Relaxed structures: In0.4375Ga0.5625As/In0.4375Al0.5Ga0.0625As0.875Sb0.125 on InP(001)

Each layer is strained to the substrate's lattice, and an alloy is one quasirandom cell.

Bulk In0.4375Al0.5Ga0.0625As0.875Sb0.125, strained in its (001) plane (8 Al, 14 As, 1 Ga, 7 In and 2 Sb atoms), relaxed in r2SCAN+rVV10:
32
Lattice="8.3226 0 0 0 8.3226 0 0 0 11.8395" pbc="T T T"
Ga 0.118 4.19 0.595
Al 4.015 4.088 0.687
In 0.041 8.294 0.693
In 4.131 0.047 0.782
Sb 6.25 4.14 2.044
As 2.065 4.26 2.161
As 6.269 0.016 2.261
As 2.061 8.231 2.365
In 2.086 2.134 3.746
Al 2.092 6.199 3.732
In 6.234 2.064 3.845
In 6.218 6.257 3.812
As 0.121 6.136 5.204
As 0.025 2.181 5.326
As 4.029 6.238 5.295
As 4.135 2.077 5.413
Al 0.038 4.182 6.693
Al 4.129 4.19 6.709
In 0.047 8.298 6.701
Al 4.115 8.289 6.733
As 6.259 4.257 8.001
As 2.07 4.15 8.118
As 6.164 8.239 8.13
As 2.163 0.018 8.24
Al 2.011 6.22 9.489
Al 6.334 6.203 9.496
Al 2.087 2.113 9.568
In 6.229 2.134 9.589
As 0.024 6.173 10.935
As 0.121 2.153 11.039
Sb 4.162 6.163 10.969
As 4.029 2.153 11.061

A superlattice of the two layers (10 Al, 45 As, 16 Ga, 22 In and 3 Sb atoms), relaxed in r2SCAN:
96
Lattice="8.3226 0 0 0 8.3226 0 0 0 35.1505" pbc="T T T"
Ga 4.151 4.192 0.772
In 8.313 4.213 0.822
In 0.018 8.254 0.813
Ga 4.133 8.277 0.808
As 2.192 4.25 2.231
As 6.115 4.179 2.257
As 2.174 8.222 2.283
As 6.142 8.3 2.271
Ga 6.178 2.093 3.628
Ga 6.182 6.228 3.647
In 2.126 2.097 3.709
Ga 2.141 6.215 3.676
As 8.314 6.155 4.944
As 8.19 2.175 5.049
As 4.172 6.238 5.091
As 4.284 2.076 5.188
Ga 4.197 4.19 6.482
Ga 8.271 4.202 6.451
Ga 4.206 8.287 6.487
In 8.282 8.292 6.475
As 2.083 4.16 7.768
As 2.191 0.005 7.855
As 6.225 4.268 7.892
As 6.134 8.221 7.979
In 2.154 2.104 9.396
In 6.187 2.104 9.395
In 2.144 6.222 9.388
Ga 6.185 6.224 9.388
As 8.215 6.247 10.732
As 0.006 2.073 10.855
As 4.28 6.225 10.955
As 4.176 2.09 11.074
In 8.281 4.2 12.333
Ga 4.209 4.193 12.386
Ga 4.219 8.286 12.386
In 8.266 8.281 12.357
As 2.167 4.275 13.732
As 2.169 8.203 13.739
As 6.157 0.007 13.936
As 6.162 4.156 13.881
In 2.108 2.079 15.158
Ga 2.12 6.236 15.189
Ga 6.205 2.115 15.301
Ga 6.209 6.213 15.256
As 0.031 6.178 16.551
As 4.133 6.181 16.609
As 4.198 2.141 16.72
As 8.278 2.152 16.66
Ga 0.093 4.202 18.034
Al 4.048 4.197 18.032
In 0.008 8.29 18.139
In 4.155 8.284 18.185
Sb 6.229 4.202 19.467
As 2.093 4.266 19.524
As 2.072 8.231 19.75
As 6.254 8.309 19.708
In 2.113 2.143 21.118
Al 2.095 6.197 21.113
In 6.206 2.082 21.219
In 6.221 6.26 21.281
As 0.146 6.137 22.61
As 0.025 2.188 22.672
As 4.009 6.239 22.706
As 4.132 2.08 22.813
Al 0.044 4.171 24.068
Al 4.123 4.19 24.104
In 0.053 8.317 24.075
Al 4.11 8.292 24.13
As 6.265 4.254 25.372
As 2.064 4.145 25.498
As 6.169 8.24 25.507
As 2.158 0.022 25.627
Al 2.084 2.117 26.943
Al 2.004 6.215 26.863
Al 6.34 6.198 26.866
In 6.234 2.137 26.964
Sb 4.163 6.146 28.327
As 0.025 6.167 28.311
As 0.126 2.154 28.414
As 4.028 2.164 28.418
Ga 0.124 4.186 29.813
In 4.128 0.048 29.948
Al 4.013 4.082 29.903
In 0.048 8.292 29.9
Sb 6.251 4.119 31.253
As 6.254 0.037 31.424
As 2.068 4.255 31.386
As 2.085 8.223 31.551
Al 2.112 6.21 32.941
In 2.093 2.112 32.951
In 6.198 6.277 32.954
In 6.229 2.044 33.061
As 0.092 6.226 34.327
As 0.03 2.078 34.519
As 4.067 6.236 34.494
As 4.129 2.071 34.626
